Relaxed structures from a DFT study of the reaction PH3(g) → PH2* + H* (dissociative adsorption; PH2 goes to the Si atom and H to the Ga atom) at the two atoms of one dimer (bare Si and bare Ga) on clean Si(001)-2×1

They can include metastable forms and reference structures, such as a clean host or a free molecule. Learned potentials proposed many of the starting structures, and made any amorphous part.

A slab (GaH35PSi111, net moment 1 μB), relaxed in r2SCAN+rVV10 with the first 64 atoms held:
148
Lattice="15.3748 0 0 0 15.3748 0 0 0 25" pbc="T T F"
H 1.922 0.789 6
H 5.766 0.789 6
H 9.609 0.789 6
H 13.453 0.789 6
H 1.922 3.055 6
H 5.766 3.055 6
H 9.609 3.055 6
H 13.453 3.055 6
H 1.922 4.633 6
H 5.766 4.633 6
H 9.609 4.633 6
H 13.453 4.633 6
H 1.922 6.899 6
H 5.766 6.899 6
H 9.609 6.899 6
H 13.453 6.899 6
H 1.922 8.476 6
H 5.766 8.476 6
H 9.609 8.476 6
H 13.453 8.476 6
H 1.922 10.742 6
H 5.766 10.742 6
H 9.609 10.742 6
H 13.453 10.742 6
H 1.922 12.32 6
H 5.766 12.32 6
H 9.609 12.32 6
H 13.453 12.32 6
H 1.922 14.586 6
H 5.766 14.586 6
H 9.609 14.586 6
H 13.453 14.586 6
Si 1.922 1.922 6.968
Si 5.766 1.922 6.968
Si 9.609 1.922 6.968
Si 13.453 1.922 6.968
Si 1.922 5.766 6.968
Si 5.766 5.766 6.968
Si 9.609 5.766 6.968
Si 13.453 5.766 6.968
Si 1.922 9.609 6.968
Si 5.766 9.609 6.968
Si 9.609 9.609 6.968
Si 13.453 9.609 6.968
Si 1.922 13.453 6.968
Si 5.766 13.453 6.968
Si 9.609 13.453 6.968
Si 13.453 13.453 6.968
Si 0 1.922 8.327
Si 3.844 1.922 8.327
Si 7.687 1.922 8.327
Si 11.531 1.922 8.327
Si 0 5.766 8.327
Si 3.844 5.766 8.327
Si 7.687 5.766 8.327
Si 11.531 5.766 8.327
Si 0 9.609 8.327
Si 3.844 9.609 8.327
Si 7.687 9.609 8.327
Si 11.531 9.609 8.327
Si 0 13.453 8.327
Si 3.844 13.453 8.327
Si 7.687 13.453 8.327
Si 11.531 13.453 8.327
Si 15.346 -0.001 9.686
Si 3.865 3.841 9.681
Si 7.644 3.847 9.687
Si 11.562 3.845 9.684
Si 15.334 3.839 9.678
Si 3.895 7.689 9.678
Si 7.668 7.689 9.688
Si 11.571 7.689 9.691
Si 15.342 7.688 9.687
Si 3.863 11.533 9.686
Si 7.637 11.528 9.688
Si 11.543 11.53 9.691
Si 15.322 11.538 9.671
Si 3.895 15.372 9.678
Si 7.67 15.371 9.682
Si 11.585 15.373 9.684
Si 1.939 -0.001 10.939
Si 1.938 7.689 10.937
Si 1.892 11.534 10.942
Si 9.632 15.37 10.95
Si 1.908 3.841 10.952
Si 9.602 3.856 10.954
Si 9.622 7.684 10.972
Si 9.582 11.508 10.974
Si 13.468 0.005 11.147
Si 5.746 3.84 11.127
Si 13.455 3.831 11.125
Si 5.781 7.694 11.13
Si 13.458 7.687 11.145
Si 5.742 11.532 11.136
Si 13.443 11.552 11.118
Si 5.786 15.363 11.124
Si 1.951 1.915 12.269
Si 9.672 1.924 12.255
Si 1.955 5.77 12.265
Si 9.656 5.772 12.303
Si 1.927 9.61 12.265
Si 9.584 9.586 12.324
Si 9.611 13.446 12.286
Si 1.924 13.456 12.269
Si 5.743 1.908 12.521
Si 13.431 5.744 12.529
Si 5.746 5.763 12.522
Si 5.765 9.617 12.541
Si 13.486 9.642 12.512
Si 5.769 13.453 12.546
Si 13.407 1.923 12.557
Si 13.456 13.456 12.555
Si 7.794 1.921 13.718
Si 7.774 5.801 13.744
Si 3.735 1.814 13.797
Si 0.088 1.936 13.762
Si 11.389 1.95 13.839
Si 11.462 5.589 13.836
Si 0.094 5.743 13.755
Si 3.737 5.87 13.791
Si 3.745 9.511 13.792
Si 0.114 9.736 13.801
Si 7.761 9.658 13.829
Si 11.496 9.671 13.784
Si 0.109 13.34 13.812
Si 7.786 13.339 13.82
Si 3.744 13.555 13.8
Si 11.437 13.585 13.826
Si 1.031 7.729 14.531
Si 2.858 11.532 14.529
Si 10.484 11.602 14.523
Si 1.043 15.336 14.546
Si 8.742 15.333 14.542
Ga 10.669 7.644 14.7
Si 3.171 3.844 14.831
Si 8.659 3.85 14.761
Si 0.859 3.841 14.878
Si 8.272 7.7 15.013
Si 10.949 0.055 15.211
Si 3.25 7.696 15.247
Si 10.997 3.784 15.306
Si 0.636 11.533 15.267
Si 8.271 11.511 15.252
Si 3.262 15.368 15.264
P 7.641 3.81 16.818
H 6.23 3.781 16.86
H 7.983 2.727 17.649
H 7.934 4.909 17.645

A slab (GaH35PSi111, net moment 1 μB), relaxed in r2SCAN+rVV10 with the first 64 atoms held:
148
Lattice="15.3748 0 0 0 15.3748 0 0 0 25" pbc="T T F"
H 1.922 0.789 6
H 5.766 0.789 6
H 9.609 0.789 6
H 13.453 0.789 6
H 1.922 3.055 6
H 5.766 3.055 6
H 9.609 3.055 6
H 13.453 3.055 6
H 1.922 4.633 6
H 5.766 4.633 6
H 9.609 4.633 6
H 13.453 4.633 6
H 1.922 6.899 6
H 5.766 6.899 6
H 9.609 6.899 6
H 13.453 6.899 6
H 1.922 8.476 6
H 5.766 8.476 6
H 9.609 8.476 6
H 13.453 8.476 6
H 1.922 10.742 6
H 5.766 10.742 6
H 9.609 10.742 6
H 13.453 10.742 6
H 1.922 12.32 6
H 5.766 12.32 6
H 9.609 12.32 6
H 13.453 12.32 6
H 1.922 14.586 6
H 5.766 14.586 6
H 9.609 14.586 6
H 13.453 14.586 6
Si 1.922 1.922 6.968
Si 5.766 1.922 6.968
Si 9.609 1.922 6.968
Si 13.453 1.922 6.968
Si 1.922 5.766 6.968
Si 5.766 5.766 6.968
Si 9.609 5.766 6.968
Si 13.453 5.766 6.968
Si 1.922 9.609 6.968
Si 5.766 9.609 6.968
Si 9.609 9.609 6.968
Si 13.453 9.609 6.968
Si 1.922 13.453 6.968
Si 5.766 13.453 6.968
Si 9.609 13.453 6.968
Si 13.453 13.453 6.968
Si 0 1.922 8.327
Si 3.844 1.922 8.327
Si 7.687 1.922 8.327
Si 11.531 1.922 8.327
Si 0 5.766 8.327
Si 3.844 5.766 8.327
Si 7.687 5.766 8.327
Si 11.531 5.766 8.327
Si 0 9.609 8.327
Si 3.844 9.609 8.327
Si 7.687 9.609 8.327
Si 11.531 9.609 8.327
Si 0 13.453 8.327
Si 3.844 13.453 8.327
Si 7.687 13.453 8.327
Si 11.531 13.453 8.327
Si 3.902 0 9.683
Si 7.669 0 9.686
Si 11.598 0 9.68
Si 15.359 0 9.686
Si 3.863 3.839 9.678
Si 7.634 3.846 9.691
Si 11.544 3.844 9.689
Si 15.325 3.839 9.674
Si 3.905 7.687 9.677
Si 7.666 7.687 9.69
Si 11.577 7.687 9.688
Si 15.354 7.687 9.685
Si 3.864 11.536 9.678
Si 7.634 11.529 9.691
Si 11.544 11.53 9.689
Si 15.325 11.536 9.674
Si 1.949 0 10.948
Si 9.644 0 10.934
Si 1.901 3.84 10.939
Si 1.951 7.687 10.936
Si 1.901 11.535 10.939
Si 9.584 3.857 10.973
Si 9.626 7.687 10.966
Si 9.584 11.517 10.973
Si 5.787 0 11.139
Si 13.482 0 11.141
Si 5.734 3.838 11.133
Si 13.439 3.826 11.117
Si 5.782 7.688 11.14
Si 13.468 7.687 11.134
Si 5.734 11.537 11.133
Si 13.439 11.549 11.116
Si 1.916 1.923 12.273
Si 9.609 1.914 12.276
Si 1.923 5.76 12.252
Si 9.578 5.783 12.32
Si 1.924 9.615 12.251
Si 9.579 9.591 12.321
Si 1.916 13.452 12.272
Si 9.609 13.46 12.274
Si 5.753 1.918 12.547
Si 13.45 1.921 12.549
Si 13.485 5.74 12.509
Si 5.74 5.753 12.535
Si 5.741 9.622 12.535
Si 13.485 9.634 12.508
Si 5.753 13.457 12.548
Si 13.45 13.454 12.549
Si 3.729 1.82 13.81
Si 11.43 1.78 13.816
Si 0.098 2.032 13.808
Si 7.78 2.009 13.801
Si 0.132 5.662 13.756
Si 7.742 5.702 13.81
Si 11.496 5.715 13.789
Si 3.723 5.884 13.795
Si 3.723 9.492 13.795
Si 0.132 9.712 13.754
Si 7.742 9.673 13.811
Si 11.498 9.66 13.791
Si 0.098 13.342 13.807
Si 7.781 13.365 13.8
Si 3.728 13.555 13.81
Si 11.429 13.596 13.814
Si 0.973 0 14.542
Si 8.686 0 14.548
Si 10.486 3.77 14.506
Si 2.846 3.856 14.523
Si 2.842 11.519 14.523
Si 10.487 11.605 14.505
Si 0.863 7.687 14.728
Ga 10.534 7.688 14.702
Si 8.162 7.688 14.983
Si 8.277 3.847 15.219
Si 0.621 3.861 15.243
Si 0.617 11.512 15.242
Si 8.279 11.529 15.22
Si 3.194 0 15.253
Si 10.914 0 15.297
Si 3.22 7.688 15.29
P 0.016 7.695 16.855
H 13.99 7.707 17.024
H 0.392 6.594 17.644
H 0.409 8.79 17.644

A slab (GaH35PSi111, net moment 1 μB), relaxed in r2SCAN+rVV10 with the first 64 atoms held:
148
Lattice="15.3748 0 0 0 15.3748 0 0 0 25" pbc="T T F"
H 1.922 0.789 6
H 5.766 0.789 6
H 9.609 0.789 6
H 13.453 0.789 6
H 1.922 3.055 6
H 5.766 3.055 6
H 9.609 3.055 6
H 13.453 3.055 6
H 1.922 4.633 6
H 5.766 4.633 6
H 9.609 4.633 6
H 13.453 4.633 6
H 1.922 6.899 6
H 5.766 6.899 6
H 9.609 6.899 6
H 13.453 6.899 6
H 1.922 8.476 6
H 5.766 8.476 6
H 9.609 8.476 6
H 13.453 8.476 6
H 1.922 10.742 6
H 5.766 10.742 6
H 9.609 10.742 6
H 13.453 10.742 6
H 1.922 12.32 6
H 5.766 12.32 6
H 9.609 12.32 6
H 13.453 12.32 6
H 1.922 14.586 6
H 5.766 14.586 6
H 9.609 14.586 6
H 13.453 14.586 6
Si 1.922 1.922 6.968
Si 5.766 1.922 6.968
Si 9.609 1.922 6.968
Si 13.453 1.922 6.968
Si 1.922 5.766 6.968
Si 5.766 5.766 6.968
Si 9.609 5.766 6.968
Si 13.453 5.766 6.968
Si 1.922 9.609 6.968
Si 5.766 9.609 6.968
Si 9.609 9.609 6.968
Si 13.453 9.609 6.968
Si 1.922 13.453 6.968
Si 5.766 13.453 6.968
Si 9.609 13.453 6.968
Si 13.453 13.453 6.968
Si 0 1.922 8.327
Si 3.844 1.922 8.327
Si 7.687 1.922 8.327
Si 11.531 1.922 8.327
Si 0 5.766 8.327
Si 3.844 5.766 8.327
Si 7.687 5.766 8.327
Si 11.531 5.766 8.327
Si 0 9.609 8.327
Si 3.844 9.609 8.327
Si 7.687 9.609 8.327
Si 11.531 9.609 8.327
Si 0 13.453 8.327
Si 3.844 13.453 8.327
Si 7.687 13.453 8.327
Si 11.531 13.453 8.327
Si 3.907 0 9.681
Si 11.59 0 9.682
Si 15.357 0 9.686
Si 3.866 3.842 9.68
Si 7.636 3.848 9.689
Si 11.544 3.844 9.685
Si 15.32 3.839 9.67
Si 3.908 7.687 9.682
Si 7.668 7.687 9.693
Si 11.571 7.686 9.694
Si 15.352 7.687 9.688
Si 3.864 11.533 9.681
Si 7.636 11.529 9.69
Si 11.543 11.531 9.687
Si 15.319 11.537 9.671
Si 7.666 15.371 9.682
Si 1.953 0.002 10.941
Si 1.895 3.842 10.931
Si 1.951 7.688 10.939
Si 1.894 11.534 10.934
Si 9.632 15.368 10.937
Si 9.588 3.857 10.966
Si 9.622 7.678 10.979
Si 9.586 11.513 10.972
Si 5.79 0.002 11.139
Si 13.478 0.001 11.14
Si 5.739 3.84 11.135
Si 13.438 3.829 11.114
Si 5.787 7.683 11.147
Si 13.466 7.69 11.14
Si 5.738 11.535 11.135
Si 13.436 11.552 11.117
Si 1.92 1.927 12.266
Si 9.598 1.91 12.253
Si 1.927 5.761 12.259
Si 9.585 5.773 12.324
Si 1.922 9.613 12.261
Si 9.577 9.59 12.319
Si 1.921 13.453 12.265
Si 9.609 13.453 12.279
Si 5.773 1.922 12.545
Si 13.444 1.924 12.543
Si 5.775 5.749 12.548
Si 13.477 5.74 12.513
Si 5.76 9.62 12.54
Si 13.479 9.641 12.511
Si 5.765 13.457 12.545
Si 13.449 13.457 12.552
Si 3.74 1.821 13.799
Si 11.392 1.813 13.754
Si 0.097 2.031 13.795
Si 7.795 2.044 13.805
Si 0.11 5.651 13.786
Si 7.773 5.676 13.836
Si 11.48 5.714 13.778
Si 3.742 5.866 13.792
Si 3.737 9.509 13.792
Si 0.108 9.731 13.792
Si 7.756 9.669 13.823
Si 11.487 9.674 13.786
Si 0.104 13.346 13.8
Si 7.786 13.363 13.808
Si 3.738 13.56 13.8
Si 11.431 13.603 13.825
Si 0.987 0.003 14.527
Si 8.674 0.017 14.528
Si 2.855 3.845 14.546
Si 0.98 7.691 14.512
Si 2.851 11.533 14.535
Si 10.478 11.615 14.517
Ga 10.569 7.695 14.72
Si 10.604 3.783 14.763
Si 8.189 7.68 14.988
Si 3.201 7.688 15.235
Si 8.27 11.53 15.24
Si 3.209 0.004 15.25
Si 10.902 0.037 15.254
Si 0.616 3.844 15.261
Si 8.252 3.84 15.313
Si 0.625 11.535 15.264
P 11.646 3.708 16.804
H 13.059 3.687 16.781
H 11.342 2.581 17.59
H 11.376 4.768 17.69
